Relaxed structures from a DFT study of Si on Pd's site paired with one Pd vacancy in Pd2Si (P-62m)

They can include metastable forms and reference structures, such as a clean host or a free molecule. Learned potentials proposed many of the starting structures, and made any amorphous part.

A periodic cell (Pd70Si37), relaxed in r2SCAN:
107
Lattice="0 -11.2088 0 9.7071 5.6044 0 0 0 14.0048" pbc="T T T"
Si 3.166 -9.306 0.043
Si 3.222 -1.82 0.017
Pd 0.851 -1.453 0
Pd 4.775 0.099 0.026
Si 6.489 3.673 0.041
Pd 4.085 -7.087 0.106
Pd 7.852 -5.449 0.107
Pd 4.333 -4.156 0.074
Pd 1.87 -7.88 1.641
Si 6.421 -3.964 1.581
Pd 2.501 0.156 1.647
Si 0.051 -11.139 1.671
Si 3.206 -5.6 1.736
Pd 2.031 -3.38 1.719
Pd 8.767 -3.272 1.672
Pd 8.995 -0.164 1.726
Si 6.486 -0.017 1.747
Pd 8.387 3.444 1.715
Pd 4.969 -2.061 1.782
Pd 5.367 2.289 1.757
Pd 7.863 -5.489 3.314
Pd 4.061 -7.085 3.407
Pd 0.831 -1.468 3.431
Pd 0.888 -9.765 3.531
Si 3.226 -9.315 3.508
Si 0.005 -7.484 3.548
Pd 1.518 -5.604 3.468
Pd 4.175 -4.159 3.463
Si 0.025 -3.729 3.452
Si 3.204 -1.854 3.535
Pd 7.262 -1.572 3.503
Pd 4.745 0.088 3.492
Pd 7.397 1.429 3.486
Si 6.482 3.701 3.452
Si 6.435 -3.733 4.169
Pd 1.936 -7.796 5.248
Pd 5.771 -5.798 5.224
Si 3.239 -5.633 5.22
Pd 1.985 -3.392 5.205
Pd 9.02 -0.064 5.242
Si 6.464 0.023 5.238
Pd 5.286 2.279 5.226
Pd 8.363 3.472 5.172
Si 9.683 5.577 5.215
Pd 8.55 -3.379 5.273
Pd 5.033 -2.092 5.267
Pd 2.544 -0.09 5.259
Pd 0.882 -9.768 7.006
Si 3.222 -9.339 7.001
Si 0.016 -7.454 7.01
Pd 4.051 -7.112 7.018
Pd 1.537 -5.569 6.982
Pd 7.983 -5.595 7.011
Pd 4.116 -4.142 6.994
Si 0.009 -3.745 6.982
Si 3.197 -1.865 7.017
Pd 0.803 -1.512 6.979
Pd 7.295 -1.503 7
Pd 4.765 0.07 7.021
Pd 7.377 1.464 6.986
Si 6.482 3.702 7.018
Si 6.47 -3.749 7.083
Pd 1.872 -7.763 8.746
Pd 8.516 -3.374 8.739
Pd 5.109 -2.142 8.745
Pd 5.765 -5.73 8.756
Si 3.198 -5.606 8.768
Pd 1.957 -3.397 8.786
Pd 2.53 -0.098 8.751
Si 0.003 -0.049 8.773
Si 6.499 0.02 8.772
Pd 9.03 -0.029 8.779
Pd 5.308 2.26 8.766
Pd 8.442 3.393 8.8
Si 6.463 -3.759 10.086
Pd 0.878 -9.76 10.474
Si 3.207 -9.347 10.465
Si 0.013 -7.471 10.469
Pd 4.015 -7.129 10.496
Pd 7.986 -5.543 10.546
Pd 4.153 -4.162 10.52
Si 3.212 -1.874 10.454
Pd 7.274 -1.554 10.535
Pd 4.746 0.067 10.491
Si 6.487 3.698 10.48
Pd 1.532 -5.595 10.584
Si 0.026 -3.728 10.63
Pd 0.852 -1.477 10.608
Pd 7.38 1.452 10.559
Pd 4.929 -2.051 12.244
Pd 5.774 -5.916 12.273
Si 3.269 -5.654 12.304
Pd 2.106 -3.371 12.32
Pd 8.779 -3.307 12.349
Pd 8.992 -0.134 12.281
Si 6.44 0.001 12.274
Pd 5.264 2.274 12.277
Pd 8.382 3.482 12.319
Si 0.035 -11.142 12.353
Pd 1.923 -7.903 12.393
Pd 2.502 0.215 12.385
Si 6.494 -3.744 12.846
Si 0.036 -7.457 13.999
Pd 1.53 -5.572 13.993
Si 0.02 -3.724 13.963
Pd 7.202 -1.66 13.998
Pd 7.391 1.419 13.997

A periodic cell (Pd70Si37), relaxed in r2SCAN:
107
Lattice="0 -11.2088 0 9.7071 5.6044 0 0 0 14.0048" pbc="T T T"
Pd 0.934 -9.776 0
Si 3.188 -1.855 0.047
Pd 7.24 -1.58 0.035
Si 6.466 3.718 0.033
Pd 4.07 -7.063 0.096
Pd 7.848 -5.459 0.132
Pd 4.773 0.009 0.112
Si 3.272 1.873 0.063
Pd 4.29 -4.066 0.211
Si 3.158 -5.593 1.749
Si 6.346 -3.761 1.74
Pd 1.969 -3.374 1.748
Pd 9.022 -0.05 1.749
Pd 8.307 3.462 1.749
Si 9.703 5.601 1.75
Pd 1.865 -7.777 1.751
Pd 8.688 -3.24 1.753
Pd 2.53 -0.17 1.75
Si 6.528 0.004 1.75
Pd 5.324 2.28 1.751
Pd 4.286 -4.067 3.286
Pd 4.071 -7.062 3.405
Pd 7.856 -5.465 3.373
Pd 4.773 0.009 3.389
Si 3.272 1.873 3.44
Pd 0.935 -9.776 3.503
Si 0.024 -7.462 3.542
Pd 1.525 -5.568 3.525
Si 3.19 -1.856 3.454
Pd 7.245 -1.571 3.469
Pd 0.767 -1.5 3.508
Pd 7.355 1.45 3.522
Si 6.466 3.718 3.471
Si 9.695 1.861 3.561
Si 6.466 -3.709 4.318
Pd 1.954 -7.803 5.245
Pd 5.76 -5.803 5.221
Si 3.277 -5.603 5.202
Si 9.701 -5.594 5.227
Pd 2.104 -3.36 5.179
Pd 4.984 -2.079 5.218
Pd 2.576 -0.096 5.235
Pd 8.996 -0.064 5.241
Si 6.415 -0.003 5.22
Pd 5.176 2.225 5.21
Pd 8.312 3.497 5.214
Pd 8.63 -3.319 5.263
Pd 0.911 -9.765 7.019
Si 3.243 -9.331 7.005
Si 0.031 -7.448 7.021
Pd 4.055 -7.092 7.019
Pd 1.539 -5.55 6.951
Pd 7.985 -5.555 7.006
Pd 4.142 -4.133 6.988
Si 3.202 -1.865 7.026
Pd 0.804 -1.519 6.951
Pd 7.291 -1.505 6.985
Pd 4.76 0.047 7.028
Pd 7.336 1.468 6.954
Si 9.692 1.858 6.952
Si 6.471 3.719 7.033
Si 6.475 -3.73 7.209
Pd 1.88 -7.742 8.751
Pd 5.769 -5.678 8.752
Si 3.204 -5.582 8.753
Pd 1.981 -3.379 8.754
Pd 8.529 -3.35 8.752
Pd 5.137 -2.156 8.752
Pd 2.532 -0.126 8.752
Si 0.014 -0.039 8.752
Si 6.497 0.022 8.753
Pd 9.025 0.01 8.752
Pd 5.269 2.247 8.752
Pd 8.414 3.393 8.753
Si 6.475 -3.73 10.277
Pd 0.911 -9.765 10.485
Si 3.242 -9.332 10.498
Si 0.031 -7.449 10.481
Pd 4.054 -7.093 10.485
Pd 7.984 -5.553 10.499
Pd 4.144 -4.133 10.518
Si 3.201 -1.865 10.477
Pd 7.289 -1.506 10.519
Pd 4.76 0.048 10.476
Si 6.471 3.719 10.47
Pd 1.538 -5.551 10.555
Pd 0.803 -1.519 10.556
Pd 7.337 1.468 10.552
Si 9.692 1.858 10.556
Pd 8.636 -3.315 12.242
Pd 1.954 -7.805 12.261
Pd 5.759 -5.813 12.283
Si 3.276 -5.606 12.303
Si 9.701 -5.592 12.278
Pd 2.104 -3.361 12.325
Pd 4.977 -2.075 12.286
Pd 2.576 -0.093 12.27
Pd 8.994 -0.07 12.266
Si 6.414 -0.003 12.286
Pd 5.176 2.226 12.295
Pd 8.309 3.501 12.293
Si 6.464 -3.711 13.158
Si 9.695 1.861 13.942
Si 0.022 -7.463 13.967
Pd 1.524 -5.57 13.979
Pd 0.767 -1.499 13.996
Pd 7.355 1.45 13.982

A periodic cell (Pd70Si37), relaxed in r2SCAN:
107
Lattice="0 -11.2088 0 9.7071 5.6044 0 0 0 14.0048" pbc="T T T"
Si 3.238 -9.306 0.008
Pd 4.756 0.095 0
Si 6.463 3.699 0.032
Pd 4.039 -7.082 0.077
Pd 4.196 -4.144 0.072
Pd 7.808 -5.461 0.156
Pd 1.763 -7.682 1.641
Pd 1.807 -3.557 1.622
Pd 9.088 -0.111 1.623
Si 3.066 -5.611 1.656
Si 6.342 -4.03 1.729
Pd 8.665 -3.238 1.738
Pd 4.998 -2.049 1.736
Pd 2.566 -0.122 1.743
Si 0.021 -0.008 1.744
Si 6.505 -0.012 1.732
Pd 5.335 2.278 1.736
Pd 8.332 3.456 1.744
Pd 7.815 -5.461 3.33
Pd 4.045 -7.065 3.35
Pd 4.204 -4.152 3.366
Si 6.459 3.69 3.436
Pd 0.936 -9.769 3.48
Si 3.265 -9.309 3.489
Si 0.017 -7.468 3.538
Pd 1.524 -5.592 3.517
Si 3.218 -1.849 3.494
Pd 7.261 -1.568 3.503
Pd 0.819 -1.518 3.471
Pd 4.777 0.094 3.486
Pd 7.395 1.42 3.477
Si 0.015 -3.752 3.557
Si 6.43 -3.714 4.343
Pd 1.971 -7.819 5.236
Pd 5.756 -5.839 5.205
Si 3.27 -5.63 5.202
Pd 2.059 -3.381 5.203
Pd 8.617 -3.345 5.244
Si 6.454 0.024 5.24
Pd 5.252 2.282 5.217
Pd 8.319 3.504 5.167
Si 9.699 5.597 5.205
Pd 4.978 -2.067 5.256
Pd 2.558 -0.093 5.256
Pd 9.01 -0.07 5.252
Pd 0.89 -9.77 7.011
Si 3.229 -9.333 7.009
Si 0.024 -7.467 7.022
Pd 4.058 -7.1 7.025
Pd 1.548 -5.578 6.96
Pd 7.974 -5.56 6.995
Pd 4.138 -4.141 6.985
Si 0.009 -3.753 6.959
Si 3.198 -1.86 7.036
Pd 0.791 -1.518 6.961
Pd 7.292 -1.516 6.987
Pd 4.768 0.071 7.038
Pd 7.365 1.477 6.967
Si 6.478 3.721 7.031
Si 6.468 -3.74 7.228
Pd 1.898 -7.773 8.743
Pd 1.972 -3.393 8.746
Pd 9.034 -0.016 8.74
Pd 5.755 -5.675 8.779
Si 3.222 -5.59 8.759
Pd 8.514 -3.366 8.762
Pd 5.139 -2.162 8.764
Pd 2.523 -0.113 8.751
Si 6.516 0.021 8.755
Pd 5.306 2.271 8.768
Pd 8.388 3.417 8.765
Si 9.704 5.568 8.762
Si 6.447 -3.73 10.32
Si 3.246 1.866 10.445
Pd 0.915 -9.759 10.503
Si 0.037 -7.46 10.464
Pd 4.016 -7.108 10.514
Pd 1.542 -5.582 10.522
Pd 7.976 -5.55 10.511
Si 0.022 -3.761 10.531
Si 3.201 -1.856 10.459
Pd 7.318 -1.499 10.537
Pd 4.777 0.065 10.463
Si 6.469 3.712 10.495
Pd 4.091 -4.131 10.561
Pd 0.808 -1.534 10.555
Pd 7.393 1.454 10.553
Pd 8.632 -3.333 12.248
Pd 4.966 -2.061 12.24
Pd 2.564 -0.114 12.237
Pd 5.741 -5.829 12.274
Si 6.454 0.024 12.264
Pd 5.248 2.269 12.263
Pd 8.298 3.514 12.313
Si 9.697 5.594 12.276
Pd 1.819 -7.687 12.361
Si 3.18 -5.635 12.354
Pd 1.889 -3.553 12.422
Pd 9.106 -0.058 12.369
Si 6.44 -3.717 13.109
Pd 0.922 -9.8 13.994
Si 0.012 -7.439 13.966
Si 0.021 -3.837 13.988
Si 3.181 -1.872 13.994
Pd 7.24 -1.583 13.968
Pd 0.784 -1.511 14.001
Pd 7.374 1.441 13.993

A periodic cell (Pd70Si37), relaxed in r2SCAN:
107
Lattice="0 -11.2088 0 9.7071 5.6044 0 0 0 14.0048" pbc="T T T"
Si 3.24 -9.312 0.025
Pd 1.524 -5.582 0.022
Pd 4.183 -4.146 0.035
Pd 0.802 -1.492 0.028
Pd 4.763 0.09 0.001
Pd 7.39 1.432 0.014
Si 6.473 3.698 0.034
Pd 4.075 -7.074 0.07
Pd 7.838 -5.484 0.175
Pd 5.018 -2.062 1.736
Pd 5.342 2.287 1.744
Si 0.021 -11.177 1.776
Pd 1.891 -7.818 1.771
Si 3.227 -5.6 1.762
Pd 2.045 -3.376 1.758
Pd 8.677 -3.237 1.775
Pd 8.991 -0.172 1.78
Pd 2.55 -0.033 1.761
Si 6.493 -0.03 1.762
Pd 8.354 3.458 1.777
Si 6.394 -4.003 1.956
Pd 4.07 -7.088 3.428
Pd 7.833 -5.442 3.409
Pd 4.355 -4.163 3.429
Si 3.206 -9.319 3.518
Pd 1.542 -5.556 3.49
Si 0.015 -3.738 3.489
Si 3.238 -1.867 3.478
Pd 0.831 -1.5 3.483
Pd 4.765 0.093 3.481
Pd 7.384 1.415 3.499
Si 6.479 3.683 3.461
Pd 0.838 -9.754 3.597
Si 0.013 -7.454 3.562
Pd 7.27 -1.69 3.622
Si 6.64 -3.719 4.781
Pd 1.875 -7.746 5.234
Pd 5.784 -5.886 5.242
Si 3.272 -5.603 5.212
Pd 2.113 -3.357 5.192
Pd 9.027 -0.099 5.24
Si 6.442 0.016 5.234
Pd 5.266 2.27 5.235
Pd 8.374 3.445 5.196
Si 9.676 5.561 5.218
Pd 4.945 -2.068 5.257
Pd 2.564 -0.064 5.251
Pd 0.815 -9.74 6.901
Pd 7.299 -1.586 6.882
Si 3.183 -9.344 6.969
Si 0.028 -7.446 6.979
Pd 4.028 -7.125 7.011
Pd 7.983 -5.559 6.964
Pd 1.55 -5.54 6.973
Pd 4.152 -4.151 6.999
Si 0.009 -3.738 6.982
Si 3.216 -1.857 7.049
Pd 0.825 -1.51 6.968
Pd 4.762 0.075 7.03
Pd 7.373 1.443 6.97
Si 6.474 3.691 7.042
Si 6.47 -3.77 7.398
Si 0.003 -11.203 8.719
Pd 1.865 -7.786 8.725
Si 3.216 -5.613 8.746
Pd 8.531 -3.349 8.713
Pd 5.142 -2.147 8.745
Pd 9.016 -0.088 8.717
Pd 2.515 -0.031 8.73
Si 6.505 -0.01 8.727
Pd 8.419 3.402 8.731
Pd 5.765 -5.73 8.754
Pd 1.992 -3.377 8.756
Pd 5.3 2.26 8.755
Si 6.471 -3.746 10.416
Pd 0.875 -9.755 10.503
Si 3.221 -9.344 10.489
Si 0.019 -7.462 10.496
Pd 4.042 -7.113 10.488
Pd 1.532 -5.577 10.506
Pd 7.986 -5.57 10.481
Pd 4.125 -4.137 10.511
Si 0.012 -3.738 10.514
Si 3.196 -1.852 10.473
Pd 0.801 -1.494 10.51
Pd 7.298 -1.515 10.515
Pd 4.762 0.059 10.467
Pd 7.382 1.452 10.504
Si 6.483 3.703 10.481
Pd 8.56 -3.371 12.245
Pd 5.019 -2.084 12.236
Pd 2.548 -0.092 12.242
Pd 1.935 -7.795 12.263
Pd 5.772 -5.781 12.265
Si 3.237 -5.624 12.276
Pd 1.989 -3.39 12.276
Pd 9.024 -0.057 12.255
Si 6.46 0.03 12.253
Pd 5.278 2.272 12.259
Pd 8.336 3.484 12.306
Si 9.68 5.586 12.281
Si 6.437 -3.713 13.331
Pd 0.898 -9.77 13.982
Si 0.014 -7.468 13.959
Si 0.012 -3.741 14
Si 3.202 -1.842 13.981
Pd 7.262 -1.555 13.979

A periodic cell (Pd70Si37), relaxed in r2SCAN:
107
Lattice="0 -11.2088 0 9.7071 5.6044 0 0 0 14.0048" pbc="T T T"
Si 3.26 -9.307 0.007
Pd 0.789 -1.505 0.004
Pd 7.386 1.429 0.001
Pd 4.091 -7.052 0.081
Pd 4.189 -4.157 0.073
Pd 8.597 -3.342 1.616
Pd 8.216 3.606 1.624
Pd 1.878 -7.788 1.716
Si 9.632 -5.599 1.671
Pd 4.922 -2.029 1.735
Pd 2.549 -0.104 1.724
Pd 5.334 2.28 1.723
Si 3.171 -5.586 1.762
Pd 1.968 -3.406 1.769
Pd 9 -0.148 1.767
Si 6.485 -0.011 1.754
Si 6.318 -3.924 2.098
Pd 0.882 -9.79 3.427
Si 3.218 -9.315 3.401
Pd 4.058 -7.085 3.39
Pd 7.786 -5.415 3.383
Si 9.692 -1.89 3.445
Pd 0.745 -1.497 3.445
Si 6.477 3.72 3.416
Pd 1.512 -5.607 3.523
Pd 4.265 -4.143 3.465
Si 3.157 -1.837 3.47
Pd 7.198 -1.696 3.476
Pd 4.763 0.116 3.475
Pd 7.39 1.462 3.475
Si 0.015 -3.759 3.59
Si 6.447 -3.729 4.815
Si 0.002 -11.201 5.212
Pd 1.941 -7.849 5.224
Pd 5.758 -5.931 5.233
Si 3.246 -5.656 5.22
Pd 2.047 -3.379 5.196
Pd 4.893 -2.013 5.245
Pd 2.54 -0.076 5.218
Pd 8.966 -0.14 5.22
Si 6.449 0.018 5.215
Pd 5.26 2.288 5.221
Pd 8.319 3.515 5.2
Pd 8.716 -3.274 5.254
Si 0 -3.748 6.941
Pd 0.913 -9.787 7.032
Si 3.224 -9.333 7.019
Si 0.024 -7.466 7.047
Pd 4.024 -7.114 7.03
Pd 1.524 -5.579 6.952
Pd 7.961 -5.511 6.985
Pd 4.176 -4.138 6.966
Si 3.191 -1.846 7.042
Pd 0.803 -1.511 6.961
Pd 7.254 -1.549 6.989
Pd 4.758 0.095 7.016
Pd 7.364 1.461 6.96
Si 6.474 3.704 7.043
Si 6.466 -3.731 7.582
Si 3.217 -5.596 8.741
Pd 2 -3.386 8.734
Si 6.481 0.025 8.745
Pd 9.021 -0.031 8.737
Pd 8.391 3.425 8.73
Pd 1.888 -7.771 8.771
Pd 5.767 -5.742 8.758
Pd 8.572 -3.341 8.77
Pd 5.06 -2.11 8.761
Pd 2.539 -0.115 8.783
Si 0.011 -0.031 8.755
Pd 5.274 2.255 8.767
Pd 0.884 -9.754 10.535
Si 3.235 -9.331 10.542
Si 0.033 -7.452 10.524
Pd 4.079 -7.086 10.516
Pd 1.556 -5.568 10.523
Pd 7.989 -5.569 10.501
Pd 4.144 -4.145 10.509
Si 0.012 -3.762 10.466
Si 3.207 -1.871 10.536
Pd 0.785 -1.528 10.535
Pd 7.309 -1.505 10.5
Pd 4.77 0.054 10.512
Pd 7.371 1.473 10.519
Si 6.49 3.721 10.507
Si 6.481 -3.735 10.557
Pd 2.547 -0.111 12.236
Pd 9.03 -0.037 12.236
Pd 1.97 -7.788 12.264
Si 3.285 -5.599 12.286
Pd 2.034 -3.381 12.282
Pd 8.48 -3.445 12.291
Pd 5.116 -2.16 12.258
Si 6.474 0.009 12.25
Pd 5.261 2.264 12.273
Si 9.672 5.581 12.293
Pd 5.853 -5.721 12.361
Pd 8.283 3.533 12.355
Si 6.536 -3.801 13.659
Si 0.012 -7.475 13.917
Si 3.209 -1.861 13.943
Pd 0.911 -9.776 13.956
Pd 1.519 -5.573 13.988
Si 0 -3.733 13.987
Pd 7.269 -1.518 13.982
Pd 4.765 0.078 13.976
Si 6.461 3.724 13.985

A periodic cell (Pd70Si37), relaxed in r2SCAN:
107
Lattice="0 -11.2088 0 9.7071 5.6044 0 0 0 14.0048" pbc="T T T"
Si 0.012 -7.478 0.027
Pd 4.198 -4.159 0.028
Si 6.477 3.681 0.045
Pd 0.837 -9.766 0.093
Si 3.206 -9.322 0.057
Pd 4.072 -7.09 0.107
Pd 7.271 -1.675 0.121
Pd 7.844 -5.475 0.217
Pd 1.83 -7.748 1.747
Si 3.199 -5.568 1.748
Pd 4.928 -2.074 1.741
Pd 2.561 -0.113 1.746
Si 6.47 -0.013 1.749
Pd 5.347 2.265 1.747
Si 6.541 -3.848 1.778
Pd 2 -3.38 1.751
Pd 9.021 -0.152 1.751
Si 0.023 -0.084 1.75
Pd 8.404 3.382 1.752
Pd 7.838 -5.467 3.287
Pd 0.842 -9.768 3.401
Si 3.208 -9.322 3.435
Pd 4.071 -7.091 3.385
Pd 7.268 -1.703 3.363
Si 6.478 3.678 3.45
Si 0.013 -7.478 3.461
Pd 1.533 -5.575 3.52
Pd 4.224 -4.16 3.46
Si 3.211 -1.865 3.533
Pd 0.821 -1.51 3.525
Pd 4.758 0.082 3.497
Pd 7.38 1.403 3.508
Si 0.006 -3.754 3.564
Si 6.45 -3.766 4.376
Pd 1.95 -7.851 5.207
Pd 5.774 -5.88 5.216
Si 3.262 -5.662 5.216
Si 9.685 -5.578 5.201
Pd 2.035 -3.395 5.235
Pd 8.63 -3.32 5.219
Pd 8.985 -0.172 5.208
Pd 2.542 -0.02 5.243
Si 6.457 -0.023 5.224
Pd 5.256 2.267 5.233
Pd 8.323 3.495 5.176
Pd 5.013 -2.079 5.26
Pd 1.526 -5.599 6.949
Si 0.01 -3.755 6.945
Pd 0.798 -1.508 6.947
Pd 7.379 1.445 6.946
Pd 0.876 -9.767 7.02
Si 0.01 -7.474 7.036
Pd 4.043 -7.121 7.028
Pd 7.973 -5.562 6.984
Pd 4.127 -4.154 6.983
Si 3.194 -1.864 7.025
Pd 7.282 -1.529 7.003
Pd 4.76 0.057 7.02
Si 3.219 1.859 7.006
Si 6.48 3.695 7.028
Si 6.459 -3.746 7.242
Si 3.198 -5.604 8.75
Pd 1.945 -3.408 8.75
Pd 9.027 -0.024 8.748
Pd 8.401 3.395 8.748
Si 9.697 5.555 8.75
Pd 1.885 -7.779 8.751
Pd 5.764 -5.692 8.752
Pd 8.499 -3.384 8.752
Pd 5.102 -2.157 8.753
Pd 2.523 -0.117 8.753
Si 6.493 0.022 8.75
Pd 5.309 2.245 8.752
Si 6.459 -3.747 10.313
Pd 0.872 -9.765 10.486
Si 3.218 -9.349 10.499
Si 0.009 -7.474 10.472
Pd 4.045 -7.12 10.476
Pd 1.526 -5.6 10.547
Pd 7.974 -5.567 10.514
Pd 4.122 -4.152 10.518
Si 0.01 -3.754 10.549
Si 3.192 -1.864 10.485
Pd 7.285 -1.525 10.497
Pd 4.759 0.056 10.486
Si 6.48 3.696 10.478
Pd 0.794 -1.507 10.553
Pd 7.38 1.446 10.552
Pd 5.03 -2.088 12.24
Pd 1.949 -7.848 12.293
Pd 5.774 -5.856 12.286
Si 3.259 -5.662 12.283
Si 9.677 -5.58 12.303
Pd 2.019 -3.397 12.262
Pd 8.605 -3.333 12.283
Pd 8.989 -0.162 12.288
Pd 2.537 -0.02 12.258
Si 6.461 -0.02 12.276
Pd 5.263 2.27 12.268
Pd 8.321 3.493 12.325
Si 6.443 -3.763 13.207
Si 0.006 -3.753 13.944
Pd 1.531 -5.574 13.982
Si 3.208 -1.862 13.956
Pd 0.817 -1.51 13.978
Pd 4.757 0.084 13.998
Pd 7.381 1.405 13.997

A periodic cell (Pd70Si37), relaxed in r2SCAN:
107
Lattice="0 -11.2088 0 9.7071 5.6044 0 0 0 14.0048" pbc="T T T"
Si 3.238 -9.331 0.045
Si 3.236 -1.878 0.045
Pd 4.75 0 0.035
Pd 4.165 -7.022 0.159
Pd 7.826 -5.604 0.237
Pd 4.164 -4.186 0.159
Pd 1.829 -7.773 1.75
Pd 1.826 -3.438 1.75
Pd 8.554 -3.271 1.746
Si 6.509 0 1.746
Pd 9.082 -0.002 1.719
Pd 8.551 3.273 1.746
Si 2.946 -5.604 1.761
Pd 5.267 -2.202 1.765
Si 0.058 0 1.758
Pd 2.543 -0.002 1.775
Pd 5.268 2.201 1.765
Si 5.636 -5.602 1.864
Pd 7.803 -5.604 3.268
Pd 4.151 -7.02 3.396
Pd 4.149 -4.188 3.397
Pd 0.83 -9.736 3.541
Si 6.486 -3.602 3.52
Si 3.243 -1.871 3.519
Pd 0.828 -1.474 3.541
Pd 7.37 -1.423 3.514
Pd 4.765 0 3.51
Pd 7.37 1.422 3.513
Si 3.244 1.872 3.518
Si 6.487 3.603 3.518
Si 0.006 -7.479 3.59
Pd 1.504 -5.605 3.618
Si 0.007 -3.731 3.59
Pd 2.086 -7.85 5.222
Si 3.344 -5.605 5.241
Si 9.583 -5.604 5.216
Pd 8.269 -3.507 5.215
Pd 2.083 -3.36 5.222
Pd 5.232 -2.263 5.226
Pd 2.54 -0.002 5.245
Pd 5.234 2.264 5.225
Pd 8.266 3.508 5.214
Si 6.458 0 5.271
Pd 9.02 0 5.306
Pd 0.824 -9.714 6.937
Pd 0.822 -1.496 6.938
Si 3.225 -9.333 6.979
Si 0.014 -7.459 7.012
Pd 4.126 -7.065 6.985
Pd 1.549 -5.605 6.962
Pd 7.969 -5.604 7.041
Pd 4.126 -4.144 6.985
Si 0.015 -3.751 7.013
Si 3.224 -1.876 6.979
Pd 7.336 -1.481 7.012
Pd 4.747 0 6.972
Pd 7.337 1.481 7.012
Si 6.479 -3.718 7.096
Si 6.479 3.719 7.096
Pd 1.946 -7.808 8.745
Si 3.219 -5.604 8.737
Pd 5.775 -5.604 8.72
Pd 1.945 -3.402 8.744
Pd 5.17 -2.185 8.733
Si 0.043 0 8.74
Pd 2.521 -0.001 8.731
Pd 5.171 2.185 8.734
Pd 8.486 -3.373 8.753
Si 6.46 0 8.755
Pd 9.029 -0.001 8.781
Pd 8.484 3.374 8.753
Si 6.477 -7.462 10.429
Si 6.476 -3.747 10.429
Pd 0.845 -9.718 10.54
Si 3.219 -9.336 10.481
Si 0.004 -7.463 10.516
Pd 4.116 -7.081 10.473
Pd 1.552 -5.605 10.549
Pd 8 -5.604 10.452
Pd 4.115 -4.127 10.473
Si 0.004 -3.747 10.515
Si 3.218 -1.872 10.481
Pd 0.843 -1.491 10.54
Pd 7.302 -1.504 10.517
Pd 4.738 0 10.495
Pd 7.302 1.504 10.517
Si 6.412 0 12.238
Pd 9.004 0 12.199
Pd 2.109 -7.862 12.29
Si 3.324 -5.604 12.259
Pd 5.804 -5.603 12.253
Si 9.659 -5.605 12.279
Pd 8.376 -3.475 12.287
Pd 2.107 -3.348 12.29
Pd 5.116 -2.206 12.293
Pd 2.555 -0.003 12.26
Pd 5.117 2.206 12.293
Pd 8.373 3.476 12.287
Si 0.002 -7.478 13.909
Pd 1.518 -5.605 13.878
Si 0.001 -3.732 13.909
Si 6.483 -3.638 13.909
Si 6.484 3.638 13.911
Pd 0.849 -9.742 13.988
Pd 0.847 -1.468 13.988
Pd 7.338 -1.445 13.968
Pd 7.339 1.445 13.969

A periodic cell (Pd70Si37), relaxed in r2SCAN:
107
Lattice="0 -11.2088 0 9.7071 5.6044 0 0 0 14.0048" pbc="T T T"
Si 3.258 -9.326 0.028
Si 6.532 -3.728 0.029
Si 3.256 -1.877 0.025
Pd 4.759 0.003 0.023
Si 6.535 3.727 0.021
Pd 4.167 -4.183 0.149
Pd 4.178 -7.016 0.154
Pd 8.431 -3.411 1.631
Pd 8.418 3.422 1.63
Pd 1.835 -7.769 1.74
Si 9.663 -5.603 1.655
Pd 1.82 -3.446 1.743
Pd 2.524 -0.004 1.738
Si 6.518 0 1.739
Pd 9.075 -0.007 1.744
Si 2.948 -5.603 1.754
Si 5.66 -5.59 1.804
Pd 5.238 -2.189 1.754
Pd 5.248 2.195 1.753
Pd 7.819 -5.599 3.29
Si 3.211 -9.343 3.439
Pd 4.141 -7.029 3.373
Pd 4.135 -4.173 3.376
Si 3.206 -1.86 3.442
Pd 0.798 -9.742 3.456
Pd 0.793 -1.467 3.456
Pd 7.352 -1.462 3.501
Pd 4.755 0.004 3.465
Pd 7.358 1.459 3.5
Pd 1.503 -5.608 3.616
Si 0.001 -3.731 3.574
Si 6.471 -3.64 3.626
Si 9.705 -1.877 3.568
Si 6.478 3.642 3.604
Pd 2.073 -7.872 5.205
Si 9.672 -5.604 5.211
Pd 8.396 -3.459 5.222
Pd 2.062 -3.342 5.205
Pd 5.118 -2.191 5.21
Pd 2.529 -0.003 5.203
Si 6.428 0.002 5.249
Pd 5.13 2.201 5.209
Pd 8.387 3.465 5.221
Si 3.29 -5.606 5.255
Pd 5.787 -5.602 5.266
Pd 8.993 -0.003 5.29
Pd 0.851 -9.722 6.972
Si 3.222 -9.34 7.023
Pd 4.104 -7.089 7.019
Pd 1.53 -5.607 6.963
Pd 8.011 -5.602 7.031
Pd 4.1 -4.116 7.017
Si -0.001 -3.74 6.993
Si 3.22 -1.864 7.024
Si 9.704 -1.866 6.993
Pd 0.848 -1.487 6.972
Pd 7.304 -1.498 6.986
Pd 4.737 0.004 6.997
Pd 7.308 1.497 6.986
Si 6.477 -7.464 7.061
Si 6.474 -3.744 7.062
Pd 5.789 -5.6 8.743
Pd 1.959 -7.805 8.763
Si 3.22 -5.603 8.757
Pd 1.954 -3.406 8.762
Pd 8.477 -3.371 8.752
Pd 5.18 -2.183 8.758
Si 0.046 0.001 8.763
Pd 2.526 0.001 8.779
Si 6.471 0 8.759
Pd 9.014 -0.002 8.76
Pd 5.188 2.188 8.759
Pd 8.475 3.373 8.751
Si 3.237 -9.331 10.524
Si 0.009 -7.451 10.488
Pd 4.143 -7.069 10.498
Pd 8.023 -5.604 10.458
Pd 4.139 -4.136 10.499
Si 0.012 -3.759 10.491
Si 6.496 -3.753 10.459
Si 3.237 -1.874 10.525
Pd 7.321 -1.508 10.533
Pd 4.76 0.003 10.515
Pd 7.324 1.506 10.534
Si 6.499 3.752 10.456
Pd 0.836 -9.696 10.566
Pd 1.557 -5.606 10.555
Pd 0.836 -1.511 10.562
Pd 2.557 -0.002 12.249
Pd 9.011 -0.005 12.208
Pd 2.124 -7.852 12.295
Si 3.352 -5.604 12.27
Si 9.665 -5.605 12.291
Pd 2.112 -3.361 12.291
Pd 5.151 -2.223 12.307
Si 6.433 0 12.251
Pd 5.157 2.228 12.309
Pd 5.899 -5.6 12.359
Pd 8.276 -3.578 12.364
Pd 8.279 3.575 12.359
Pd 1.51 -5.607 13.884
Si 9.699 -1.887 13.894
Si 9.701 1.884 13.894
Pd 0.85 -9.731 13.969
Pd 0.847 -1.48 13.97
Pd 7.34 -1.455 13.976
Pd 7.346 1.452 13.975
